Relaxed surfaces of LaAsSe3Ca3 (I-43m)

Miller indices refer to the conventional cell with roughly a = 12.0 Å. A slab's termination, or an adsorbate's site, needn't be the most stable one. Unless it was free, the lattice is the bulk crystal's, which may come from another functional.

A (100) slab (8 As, 24 Ca, 8 La and 24 Se atoms), relaxed in r2SCAN+rVV10:
64
Lattice="11.9869 0 0 0 11.9869 0 0 0 24.6669" pbc="T T F"
Se 7.516 1.439 7.806
As 4.487 4.487 7.775
La 7.489 4.498 7.844
Se 10.548 4.471 7.806
Se 1.439 7.516 7.806
La 4.498 7.489 7.844
As 7.5 7.5 7.775
Se 4.471 10.548 7.806
Se 1.483 1.483 7.876
Ca 4.466 1.508 7.943
Ca 1.508 4.466 7.943
Ca 10.479 7.521 7.943
Ca 7.521 10.479 7.943
Se 10.504 10.504 7.876
Ca 10.52 1.467 7.966
Ca 1.467 10.52 7.966
Ca 7.487 1.517 10.801
Se 10.487 1.5 10.838
La 4.499 4.499 10.78
As 7.504 4.483 10.795
Ca 10.47 4.5 10.801
Ca 1.517 7.487 10.801
As 4.483 7.504 10.795
La 7.488 7.488 10.78
Se 1.5 10.487 10.838
Ca 4.5 10.47 10.801
Se 4.487 1.441 10.87
Ca 1.492 1.492 10.858
Se 1.441 4.487 10.87
Se 10.546 7.5 10.87
Se 7.5 10.546 10.87
Ca 10.495 10.495 10.858
Se 7.434 1.507 13.797
Se 4.494 4.494 13.829
Ca 7.486 4.501 13.809
Se 10.48 4.553 13.797
Se 1.507 7.434 13.797
Ca 4.501 7.486 13.809
Se 7.493 7.493 13.829
Se 4.553 10.48 13.797
As 1.51 1.51 13.872
Ca 4.477 1.494 13.866
La 10.492 1.495 13.887
Ca 1.494 4.477 13.866
Ca 10.493 7.51 13.866
La 1.495 10.492 13.887
Ca 7.51 10.493 13.866
As 10.477 10.477 13.872
Ca 7.501 1.527 16.724
Ca 4.527 4.527 16.701
Ca 10.46 4.486 16.724
Ca 1.527 7.501 16.724
Ca 7.46 7.46 16.701
Ca 4.486 10.46 16.724
La 1.496 1.496 16.823
Se 7.476 4.511 16.791
Se 4.511 7.476 16.791
La 10.491 10.491 16.823
Se 4.555 1.523 16.861
As 10.481 1.506 16.892
Se 1.523 4.555 16.861
Se 10.464 7.432 16.861
As 1.506 10.481 16.892
Se 7.432 10.464 16.861

A (100) slab (8 As, 24 Ca, 8 La and 24 Se atoms), relaxed in r2SCAN+rVV10:
64
Lattice="11.9869 0 0 0 11.9869 0 0 0 24.7435" pbc="T T F"
Se 10.483 1.504 7.799
As 7.48 4.507 7.841
As 4.507 7.48 7.841
Se 1.504 10.483 7.799
Se 4.486 1.454 7.85
Se 1.454 4.486 7.85
La 4.527 4.527 7.925
La 7.46 7.46 7.925
Se 10.532 7.501 7.85
Se 7.501 10.532 7.85
Ca 1.493 1.493 7.982
Ca 7.482 1.54 7.97
Ca 10.447 4.505 7.97
Ca 1.54 7.482 7.97
Ca 4.505 10.447 7.97
Ca 10.494 10.494 7.982
Ca 4.473 1.488 10.849
Ca 1.488 4.473 10.849
Ca 7.49 4.497 10.83
Ca 4.497 7.49 10.83
Ca 10.499 7.514 10.849
Ca 7.514 10.499 10.849
As 1.508 1.508 10.884
Se 7.433 1.507 10.9
La 10.495 1.492 10.863
Se 4.493 4.493 10.909
Se 10.48 4.554 10.9
Se 1.507 7.433 10.9
Se 7.494 7.494 10.909
La 1.492 10.495 10.863
Se 4.554 10.48 10.9
As 10.479 10.479 10.884
Se 4.554 1.507 13.844
Se 7.494 4.493 13.835
Se 1.507 4.554 13.844
Se 10.48 7.433 13.844
Se 4.493 7.494 13.835
Se 7.433 10.48 13.844
La 1.492 1.492 13.881
Ca 7.514 1.488 13.895
As 10.479 1.508 13.86
Ca 4.497 4.497 13.913
Ca 10.499 4.473 13.895
Ca 1.488 7.514 13.895
Ca 7.49 7.49 13.913
As 1.508 10.479 13.86
Ca 4.473 10.499 13.895
La 10.495 10.495 13.881
Ca 4.505 1.54 16.774
Ca 10.494 1.493 16.762
Ca 1.54 4.505 16.774
La 7.46 4.527 16.818
La 4.527 7.46 16.818
Ca 10.447 7.482 16.774
Ca 7.482 10.447 16.774
Ca 1.493 10.494 16.762
Se 1.504 1.504 16.944
Se 7.501 1.454 16.893
As 4.507 4.507 16.902
Se 10.532 4.486 16.893
Se 1.454 7.501 16.893
As 7.48 7.48 16.902
Se 4.486 10.532 16.893
Se 10.483 10.483 16.944

A (310) slab (12 As, 36 Ca, 12 La and 36 Se atoms), relaxed in r2SCAN+rVV10 with the first 40 atoms held:
96
Lattice="11.9869 0 0 -5.9934 18.9529 0 0 0 28.935" pbc="T T F"
Se 4.49 11.385 12.515
Ca 1.517 1.888 12.574
As 4.485 1.908 12.564
La 7.486 1.888 12.574
Se 10.545 1.901 12.567
Se -1.503 11.424 12.593
Ca 1.493 11.356 12.559
Ca 7.486 11.371 12.59
Ca -1.493 4.749 13.502
Ca 4.501 4.719 13.518
Se 7.497 4.793 13.532
Se -4.49 14.237 13.466
Ca -1.493 14.234 13.519
Se 1.503 14.159 13.505
Ca 4.501 14.204 13.534
Se 1.503 4.716 13.57
Se 4.49 7.529 14.443
Ca 1.493 7.582 14.447
Se -1.503 7.568 14.521
Ca 7.486 7.597 14.477
As -1.508 17.045 14.472
Ca -4.477 17.065 14.462
La 1.493 17.065 14.462
Se 4.552 17.052 14.469
La 4.501 0.944 15.406
Ca 10.47 0.944 15.406
Se 1.442 0.951 15.419
As 7.501 0.954 15.426
Ca -1.517 10.428 15.42
Se 1.442 10.421 15.407
La 4.501 10.428 15.421
As 7.501 10.418 15.401
Se 10.484 3.804 16.306
Ca 1.493 3.79 16.38
Se 4.49 3.843 16.383
Ca 7.486 3.775 16.35
Se -1.442 13.273 16.358
Ca 1.517 13.26 16.365
As 4.485 13.279 16.355
La 7.486 13.26 16.365
La -1.516 6.812 7.949
As 1.497 6.773 7.865
Se 7.416 6.811 7.893
Ca 4.495 6.9 8.089
As -1.513 9.584 8.775
La 1.487 9.562 8.806
Se 4.546 9.674 8.793
Ca 7.501 9.579 8.903
Se 1.509 12.447 9.749
Ca -1.529 12.342 9.835
Ca 4.521 12.412 9.849
Se 7.479 12.395 9.767
As -1.516 5.726 10.624
La 1.504 5.808 10.62
Se -1.52 15.151 10.644
Se 4.558 5.761 10.705
Ca 7.493 5.925 10.671
Se 4.507 15.195 10.701
Ca -4.524 15.145 10.762
Ca 1.521 15.184 10.781
La -1.492 8.55 11.628
As 1.51 8.562 11.616
Ca 4.471 8.567 11.624
Se -4.549 18.016 11.59
As 1.501 18.034 11.605
Se 7.434 8.607 11.69
La -1.494 18.013 11.675
Ca 4.481 17.985 11.718
Ca -1.471 6.589 17.198
Ca 4.469 6.654 17.207
Se 7.51 6.544 17.319
Se 1.485 6.585 17.293
Se 1.498 16.031 17.306
Se -4.493 16.113 17.268
Ca -1.496 16.082 17.288
Ca 4.498 16.075 17.297
Ca 1.51 9.436 18.146
La 7.487 9.459 18.199
Ca 1.514 18.757 18.245
Se 4.502 18.886 18.22
Se -1.444 9.401 18.258
As 4.489 9.417 18.262
Ca -4.528 18.753 18.277
Se -1.526 18.886 18.278
Ca -1.515 12.278 19.092
La 4.498 12.253 19.139
Se 1.441 12.264 19.213
As 7.492 12.264 19.211
Ca -4.483 15.109 20.047
Ca 1.464 15.121 20.046
Se -1.494 15.031 20.105
Se 4.465 15.084 20.163
Ca -1.507 17.742 20.839
Ca 4.481 17.812 20.813
Se -4.506 17.861 21.012
Se 1.484 17.868 20.999
